Relaxed surfaces of MoC (Amm2)

Miller indices refer to the conventional cell with roughly a = 2.9 Å, b = 2.8 Å, c = 15.1 Å. A slab's termination, or an adsorbate's site, needn't be the most stable one. Unless it was free, the lattice is the bulk crystal's, which may come from another functional.

A (001) slab (6 C and 6 Mo atoms), relaxed in r2SCAN with the first 4 atoms held:
12
Lattice="2.8492 0 0 0 2.8807 0 0 0 28.0133" pbc="T T F"
C 1.425 1.44 12.334
Mo 0 0 13.166
C 1.425 0 14.848
Mo 0 1.44 15.674
C 0 0 7.51
Mo 1.425 1.44 8.097
C 0 1.44 9.818
Mo 1.425 0 10.644
C 1.425 1.44 17.351
Mo 0 0 18.196
C 0 1.44 19.891
Mo 1.425 0 20.615

A (104) slab (15 C and 15 Mo atoms), relaxed in r2SCAN with the first 10 atoms held:
30
Lattice="2.8492 0 0 -1.4246 9.5032 0 0 0 25.1457" pbc="T T F"
C 1.425 4.416 10.601
C 1.425 1.539 10.983
Mo 0 7.5 11.872
Mo 0 4.632 12.247
C 1.425 9.035 12.513
Mo 0 1.747 12.635
C 1.425 6.163 12.892
C 1.425 3.285 13.274
Mo 0 9.247 14.163
Mo 0 6.379 14.538
Mo 0 4.092 7.374
Mo 0 1.183 7.733
C 1.425 5.569 7.935
Mo 1.424 7.7 8.141
C 1.425 2.706 8.257
C 0 9.309 8.619
Mo 0 5.735 9.61
Mo 0 2.891 9.95
C 1.425 7.296 10.203
Mo 0 0.011 10.329
C 0 1.29 14.817
Mo 0 3.49 14.904
C 1.425 7.91 15.183
C 1.425 5.032 15.491
Mo 1.425 1.56 16.521
Mo 0 8.144 16.849
C 0 3.092 16.982
C 0 0.121 17.234
Mo 0 5.228 17.153
C 1.425 6.611 17.607

A (015) slab (15 C and 15 Mo atoms), relaxed in r2SCAN with the first 10 atoms held:
30
Lattice="2.8807 0 0 0 10.3853 0 0 0 24.0316" pbc="T T F"
C 0 3.057 10.172
C 1.44 9.659 10.521
Mo 0 6.476 11.437
Mo 1.44 2.681 11.775
C 1.44 4.891 11.9
Mo 0 9.287 12.128
C 0 1.103 12.245
C 1.44 7.705 12.595
Mo 0 4.522 13.51
Mo 1.44 0.727 13.849
Mo 0 10.281 7.378
Mo 1.44 6.573 7.744
C 1.44 8.758 7.759
Mo 0 2.884 8.074
C 0 5.023 8.097
C 1.44 1.233 8.317
Mo 0 8.436 9.381
Mo 1.44 4.656 9.737
C 1.44 6.84 9.808
Mo 0 0.843 10.034
C 1.44 2.922 13.996
Mo 0 7.335 14.194
C 0 9.525 14.264
C 1.44 5.766 14.616
Mo 0 2.498 15.663
C 1.44 0.961 15.918
Mo 1.44 9.126 15.906
Mo 0 5.356 16.215
C 0 7.74 16.282
C 1.44 3.97 16.526

A (106) slab (18 C and 18 Mo atoms), relaxed in r2SCAN with the first 15 atoms held:
36
Lattice="2.8492 0 0 -1.4246 11.4806 0 0 0 25.3284" pbc="T T F"
C 1.425 4.378 10.453
Mo 0 0.001 11.083
Mo 0 7.654 11.083
C 1.425 1.635 11.402
C 1.425 9.286 11.405
Mo 0 4.919 12.023
C 1.425 6.547 12.349
Mo 0 2.169 12.979
Mo 0 9.822 12.98
C 1.425 3.804 13.298
C 1.425 11.454 13.302
Mo 0 7.087 13.92
C 1.425 8.715 14.246
Mo 1.425 0.51 14.876
Mo 0 4.338 14.875
Mo 0 3.432 7.357
Mo 1.425 7.146 7.44
C 1.425 4.998 7.597
C 0 8.538 7.738
Mo 0 0.689 8.314
C 1.425 2.277 8.509
Mo 0 5.451 9.228
Mo 1.425 9.316 9.156
C 0 10.972 9.43
C 1.425 7.079 9.535
Mo 0 2.758 10.131
C 1.425 5.969 15.147
C 0 2.167 15.19
Mo 0 9.223 15.841
C 1.425 10.855 16.144
Mo 0 6.475 16.71
Mo 1.425 2.787 16.803
C 1.425 7.953 16.896
C 0 4.346 16.963
Mo 1.425 0.085 17.645
C 0 1.472 17.791

A (102) slab (45 C and 45 Mo atoms), relaxed in r2SCAN with the first 33 atoms held:
90
Lattice="8.2125 0 0 1.4827 8.4179 0 0 0 28.0389" pbc="T T F"
Mo 5.131 1.989 11.624
Mo 5.626 4.795 11.624
Mo 6.12 7.601 11.624
C 0.512 1.356 11.775
C 1.006 4.162 11.775
C 1.5 6.968 11.775
C 3.336 0.859 12.223
C 3.831 3.665 12.223
C 4.325 6.471 12.223
C 6.155 0.362 12.674
C 6.649 3.168 12.674
C 7.143 5.974 12.674
Mo 0.001 0 13.418
Mo 0.495 2.806 13.418
Mo 0.99 5.612 13.418
Mo 3.328 2.307 13.863
Mo 3.822 5.113 13.863
Mo 4.317 7.919 13.863
Mo 6.142 1.811 14.316
Mo 6.636 4.617 14.316
Mo 7.13 7.423 14.316
C 1.522 1.178 14.466
C 2.017 3.984 14.466
C 2.511 6.79 14.466
C 4.347 0.681 14.915
C 4.841 3.487 14.915
C 5.335 6.293 14.915
C 7.165 0.184 15.365
C 7.659 2.99 15.365
C 8.154 5.796 15.365
Mo 1.506 2.628 16.11
Mo 2 5.434 16.11
Mo 2.494 8.24 16.11
C 5.354 2.042 7.283
C 6.288 7.466 7.288
Mo 6.11 0.368 8.078
Mo 6.667 3.234 8.138
Mo 7.139 5.908 8.141
Mo 1.295 2.658 8.568
Mo 1.798 5.473 8.562
Mo 2.238 8.289 8.582
Mo 4.13 2.214 8.897
Mo 5.095 7.734 8.895
Mo 4.644 4.967 9.014
C 7.752 1.561 9.072
C 8.342 4.315 9.114
C 8.737 7.103 9.073
C 2.306 1.04 9.464
C 2.81 3.855 9.477
C 3.296 6.642 9.465
C 5.079 0.552 9.91
C 5.617 3.341 9.962
C 6.111 6.167 9.962
Mo 7.2 0.178 10.708
Mo 7.711 2.977 10.736
Mo 8.207 5.79 10.735
Mo 2.322 2.482 11.169
Mo 2.816 5.291 11.177
Mo 3.305 8.099 11.164
Mo 5.345 7.734 16.548
Mo 4.354 2.129 16.552
Mo 4.847 4.932 16.551
Mo 7.161 1.637 17.014
Mo 7.665 4.435 17.025
Mo 8.147 7.239 17.018
C 2.531 1.001 17.127
C 3.034 3.808 17.129
C 3.522 6.611 17.124
C 5.359 0.501 17.587
C 5.857 3.309 17.608
C 6.354 6.113 17.596
C 8.182 0.009 18.037
C 8.685 2.797 18.06
C 9.187 5.63 18.065
Mo 2.568 2.453 18.782
Mo 3.07 5.241 18.788
Mo 3.533 8.052 18.857
Mo 5.365 1.951 19.263
Mo 5.867 4.749 19.273
Mo 6.343 7.554 19.264
C 3.613 0.84 19.56
C 4.031 3.632 19.592
C 4.586 6.395 19.589
Mo 8.153 1.402 19.708
Mo 8.601 4.264 19.678
Mo 9.159 7.13 19.715
C 6.454 0.307 19.992
C 6.98 3.131 20.114
C 7.472 5.897 20.089
C 2.411 8.255 20.53
